Relaxed structures: P21/c SrNb2O6(010) on Fd-3m Si(110)

1 cell of SrNb2O6(010) on 4 of Si(110), with [100] along [1-10]; the film is strained by +0.0% and −1.4% in the plane and +0.7% along its normal. The learned potential PET-MAD placed the film on the substrate, for up to three pairs of terminations. DFT then relaxed up to 6 Å on each side of the interface, with the rest of the substrate held and the rest of the film rigid, and the same atoms of each slab alone.

The interface (8 H, 28 Nb, 84 O, 96 Si and 14 Sr atoms), relaxed in r2SCAN+rVV10:
230
Lattice="7.6806 0 0 0 10.862 0 0 0 56" pbc="T T F"
H 0.008 2.223 6.533
H 3.848 2.223 6.533
H 1.932 4.58 6.533
H 5.772 4.58 6.533
H 0.008 7.654 6.533
H 3.848 7.654 6.533
H 1.932 10.011 6.533
H 5.772 10.011 6.533
Si 1.927 0.02 7.749
Si 5.768 0.02 7.749
Si 0.008 1.355 7.75
Si 3.849 1.355 7.75
Si 1.927 5.451 7.749
Si 5.768 5.451 7.749
Si 0.008 6.786 7.75
Si 3.849 6.786 7.75
Si 0.006 2.723 9.649
Si 3.846 2.723 9.649
Si 1.927 4.077 9.648
Si 5.767 4.077 9.648
Si 0.006 8.154 9.649
Si 3.846 8.154 9.649
Si 1.927 9.508 9.648
Si 5.767 9.508 9.648
Si 1.922 0.004 11.563
Si 5.763 0.004 11.563
Si 0.004 1.359 11.562
Si 3.844 1.359 11.562
Si 1.922 5.435 11.563
Si 5.763 5.435 11.563
Si 0.004 6.79 11.562
Si 3.844 6.79 11.562
Si 0 2.716 13.476
Si 3.84 2.716 13.476
Si 1.92 4.073 13.476
Si 5.76 4.073 13.476
Si 0 8.146 13.476
Si 3.84 8.146 13.476
Si 1.92 9.504 13.476
Si 5.76 9.504 13.476
Si 1.92 0 15.396
Si 5.76 0 15.396
Si 0 1.358 15.396
Si 3.84 1.358 15.396
Si 1.92 5.431 15.396
Si 5.76 5.431 15.396
Si 0 6.789 15.396
Si 3.84 6.789 15.396
Si 0 2.716 17.317
Si 3.84 2.716 17.317
Si 1.92 4.073 17.317
Si 5.76 4.073 17.317
Si 0 8.146 17.317
Si 3.84 8.146 17.317
Si 1.92 9.504 17.317
Si 5.76 9.504 17.317
Si 1.92 0 19.237
Si 5.76 0 19.237
Si 0 1.358 19.237
Si 3.84 1.358 19.237
Si 1.92 5.431 19.237
Si 5.76 5.431 19.237
Si 0 6.789 19.237
Si 3.84 6.789 19.237
Si 0 2.716 21.157
Si 3.84 2.716 21.157
Si 1.92 4.073 21.157
Si 5.76 4.073 21.157
Si 0 8.146 21.157
Si 3.84 8.146 21.157
Si 1.92 9.504 21.157
Si 5.76 9.504 21.157
Si 1.92 0 23.077
Si 5.76 0 23.077
Si 0 1.358 23.077
Si 3.84 1.358 23.077
Si 1.92 5.431 23.077
Si 5.76 5.431 23.077
Si 0 6.789 23.077
Si 3.84 6.789 23.077
Si 0 2.66 25.022
Si 3.848 2.705 25
Si 1.9 4.024 24.968
Si 5.783 4.026 24.967
Si 3.844 8.184 24.979
Si 7.676 8.153 25.012
Si 1.91 9.532 24.997
Si 5.774 9.551 25.072
Si 3.824 6.639 26.74
Si 1.938 0.025 26.916
Si 1.892 5.352 26.89
Si 5.758 5.352 26.892
Si 7.653 6.731 26.901
Si 5.785 0.076 27.05
Si 3.845 1.408 26.955
Si 0.038 1.444 27.051
Si 3.828 8.002 28.558
Si 0.072 8.168 28.742
Si 1.998 9.473 28.749
Si 2.015 4.011 28.826
Si 5.719 4.05 28.851
Si 5.657 9.384 28.856
Si 3.895 2.553 29.043
Si 0.024 2.697 29.11
O 4.186 7.13 30.015
O 2.197 5.108 30.167
O 0.308 7.285 30.202
O 5.072 9.757 30.441
Nb 4.283 5.164 30.851
Sr 2.276 0.765 31.127
O 0.119 10.306 31.178
Nb 0.474 5.423 31.294
O 6.311 5.361 31.463
Sr 6.171 1.178 31.57
O 2.53 8.856 31.572
Nb 4.353 8.36 31.736
Nb 0.458 8.664 31.77
O 4.046 3.86 32.139
O 0.862 3.859 32.239
O 6.328 8.219 32.238
O 4.136 6.573 32.432
O 0.887 6.592 32.652
O 0.781 1.244 33.047
O 4.051 1.164 32.957
O 6.266 2.914 33.438
O 0.872 9.146 33.649
O 4.136 9.129 33.582
Nb 0.621 3.073 34.043
Nb 4.479 3.064 33.98
Sr 6.254 6.459 34.03
O 6.266 10.792 34.061
O 2.449 3.128 34.44
Sr 2.454 7.298 34.47
Nb 0.402 10.834 34.455
Nb 4.211 10.811 34.467
O 2.43 0.066 35.023
O 0.126 4.643 35.004
O 4.719 4.633 35.002
O 4.614 1.775 35.43
O 0.254 1.782 35.486
O 0.245 7.209 35.838
O 4.615 7.2 35.831
O 2.414 5.51 36.261
O 0.141 10.073 36.317
O 4.74 10.063 36.29
Sr 2.431 1.891 36.858
Nb 0.419 5.337 36.894
Nb 4.181 5.348 36.855
O 2.445 8.508 36.887
O 6.259 5.311 37.234
Nb 0.606 8.479 37.23
Sr 6.274 1.054 37.263
Nb 4.524 8.463 37.267
O 0.885 3.739 37.803
O 3.965 3.746 37.829
O 6.289 8.301 37.864
O 0.78 6.604 38.287
O 4.09 6.612 38.291
O 0.777 1.173 38.649
O 4.093 1.182 38.645
O 6.29 2.873 39.069
O 0.888 9.17 39.13
O 3.959 9.181 39.102
Nb 0.603 3.047 39.705
Nb 4.524 3.031 39.668
Sr 6.274 6.49 39.675
O 6.259 10.733 39.701
O 2.445 3.073 40.046
Nb 0.42 10.766 40.041
Sr 2.431 7.323 40.076
Nb 4.181 10.778 40.08
O 0.138 4.642 40.62
O 4.742 4.63 40.648
O 2.415 0.084 40.674
O 0.241 1.778 41.096
O 4.618 1.767 41.103
O 0.245 7.209 41.465
O 4.615 7.2 41.458
O 2.414 5.51 41.889
O 0.141 10.073 41.944
O 4.74 10.063 41.917
Sr 2.431 1.891 42.486
Nb 0.419 5.337 42.522
Nb 4.181 5.348 42.483
O 2.445 8.508 42.514
Sr 6.274 1.054 42.89
O 6.259 5.311 42.861
Nb 0.606 8.479 42.857
Nb 4.524 8.463 42.894
O 0.885 3.739 43.43
O 3.965 3.746 43.456
O 6.289 8.301 43.491
O 0.78 6.604 43.914
O 4.09 6.612 43.919
O 0.739 1.143 44.297
O 4.136 1.158 44.298
O 6.288 2.93 44.708
O 3.955 9.183 44.735
O 0.906 9.172 44.755
Nb 0.569 3.073 45.319
Nb 4.489 3.055 45.291
Sr 6.279 6.445 45.36
O 2.439 3.03 45.629
O 6.271 10.718 45.551
Sr 2.44 7.097 45.673
Nb 0.513 10.737 45.726
Nb 4.232 10.742 45.746
O 0.293 4.696 46.218
O 4.582 4.679 46.223
O 2.424 0.136 46.282
O 0.244 1.84 46.738
O 4.612 1.831 46.744
O 0.315 7.435 46.97
O 4.584 7.432 46.967
O 2.437 5.468 47.677
O 0.301 10.211 47.701
O 4.565 10.205 47.693
Sr 2.436 2.067 47.978
O 6.275 5.346 48.104
Sr 6.271 1.025 48.258
Nb 0.533 5.204 48.251
Nb 4.343 5.194 48.251
Nb 0.485 8.375 48.496
Nb 4.436 8.365 48.5
O 2.439 8.663 48.674
O 0.712 3.592 49.004
O 4.165 3.584 49.008
O 6.277 8.676 49.148
O 0.615 6.683 49.483
O 4.254 6.678 49.481

The strained slab of P21/c SrNb2O6(010) alone (28 Nb, 84 O and 14 Sr atoms), relaxed in r2SCAN+rVV10:
126
Lattice="7.6806 0 0 0 10.862 0 0 0 33.6" pbc="T T F"
O 0.404 7.144 7.166
O 4.505 7.139 7.169
O 2.431 5.214 7.503
O 0.257 10.179 7.717
O 4.629 10.181 7.709
O 6.285 5.144 7.987
Nb 0.542 5.41 8.177
Nb 4.234 5.412 8.172
Sr 2.442 0.377 8.273
Nb 0.469 8.518 8.449
Nb 4.433 8.519 8.445
O 2.445 8.673 8.424
Sr 6.284 0.931 8.726
O 0.762 3.723 9.091
O 4.138 3.736 9.096
O 6.283 8.274 9.085
O 0.722 6.478 9.646
O 4.1 6.483 9.643
O 0.811 1.121 9.935
O 4.085 1.128 9.934
O 6.298 2.795 10.415
O 0.824 9.14 10.441
O 4.068 9.148 10.43
Nb 0.628 3.038 10.947
Nb 4.503 3.022 10.927
Sr 6.272 6.539 11.032
O 6.278 10.722 11.014
O 2.465 3.091 11.334
Sr 2.433 7.337 11.372
Nb 0.457 10.735 11.386
Nb 4.24 10.743 11.417
O 0.145 4.596 11.926
O 4.763 4.591 11.952
O 2.433 10.841 11.968
O 0.292 1.73 12.378
O 4.606 1.719 12.39
O 0.258 7.163 12.773
O 4.627 7.154 12.767
O 2.427 5.464 13.197
O 4.753 10.017 13.226
O 0.154 10.027 13.253
Sr 2.444 1.845 13.794
Nb 0.432 5.291 13.83
Nb 4.194 5.302 13.791
O 2.458 8.461 13.823
Sr 6.287 1.008 14.198
O 6.272 5.265 14.169
Nb 0.619 8.433 14.165
Nb 4.537 8.416 14.203
O 0.898 3.693 14.738
O 3.978 3.7 14.765
O 6.302 8.255 14.8
O 0.793 6.558 15.223
O 4.103 6.566 15.227
O 0.79 1.127 15.584
O 4.105 1.136 15.581
O 6.303 2.827 16.005
O 3.971 9.135 16.037
O 0.901 9.124 16.066
Nb 0.616 3.001 16.641
Nb 4.537 2.985 16.604
Sr 6.287 6.444 16.61
O 6.272 10.687 16.637
O 2.458 3.027 16.981
Sr 2.444 7.277 17.012
Nb 0.433 10.72 16.977
Nb 4.194 10.732 17.016
O 2.427 0.038 17.61
O 0.151 4.596 17.555
O 4.755 4.584 17.583
O 0.254 1.732 18.032
O 4.63 1.721 18.038
O 0.258 7.163 18.401
O 4.627 7.154 18.394
O 2.427 5.464 18.824
O 0.154 10.027 18.88
O 4.753 10.017 18.853
Sr 2.444 1.845 19.421
Nb 4.194 5.302 19.418
O 2.458 8.461 19.45
Nb 0.432 5.291 19.457
Sr 6.287 1.008 19.826
O 6.272 5.265 19.797
Nb 0.619 8.433 19.793
Nb 4.537 8.416 19.83
O 0.898 3.693 20.366
O 3.978 3.7 20.392
O 6.302 8.255 20.427
O 0.793 6.558 20.85
O 4.103 6.566 20.855
O 0.751 1.097 21.233
O 4.149 1.112 21.234
O 6.301 2.884 21.644
O 0.919 9.126 21.691
O 3.968 9.137 21.671
Nb 4.502 3.009 22.227
Nb 0.582 3.027 22.254
Sr 6.292 6.399 22.296
O 6.284 10.672 22.487
O 2.451 2.983 22.565
Sr 2.453 7.051 22.609
Nb 0.525 10.691 22.662
Nb 4.245 10.696 22.682
O 2.436 0.09 23.218
O 4.594 4.633 23.159
O 0.305 4.65 23.153
O 0.257 1.794 23.674
O 4.624 1.784 23.68
O 0.328 7.389 23.906
O 4.597 7.386 23.903
O 2.449 5.422 24.613
O 0.314 10.165 24.637
O 4.578 10.159 24.629
Sr 2.449 2.021 24.914
O 6.288 5.3 25.04
Sr 6.283 0.979 25.193
Nb 4.355 5.148 25.186
Nb 0.546 5.158 25.187
Nb 0.498 8.329 25.432
Nb 4.448 8.319 25.436
O 2.452 8.617 25.609
O 0.725 3.545 25.94
O 4.178 3.538 25.944
O 6.29 8.63 26.084
O 0.628 6.637 26.419
O 4.267 6.632 26.417
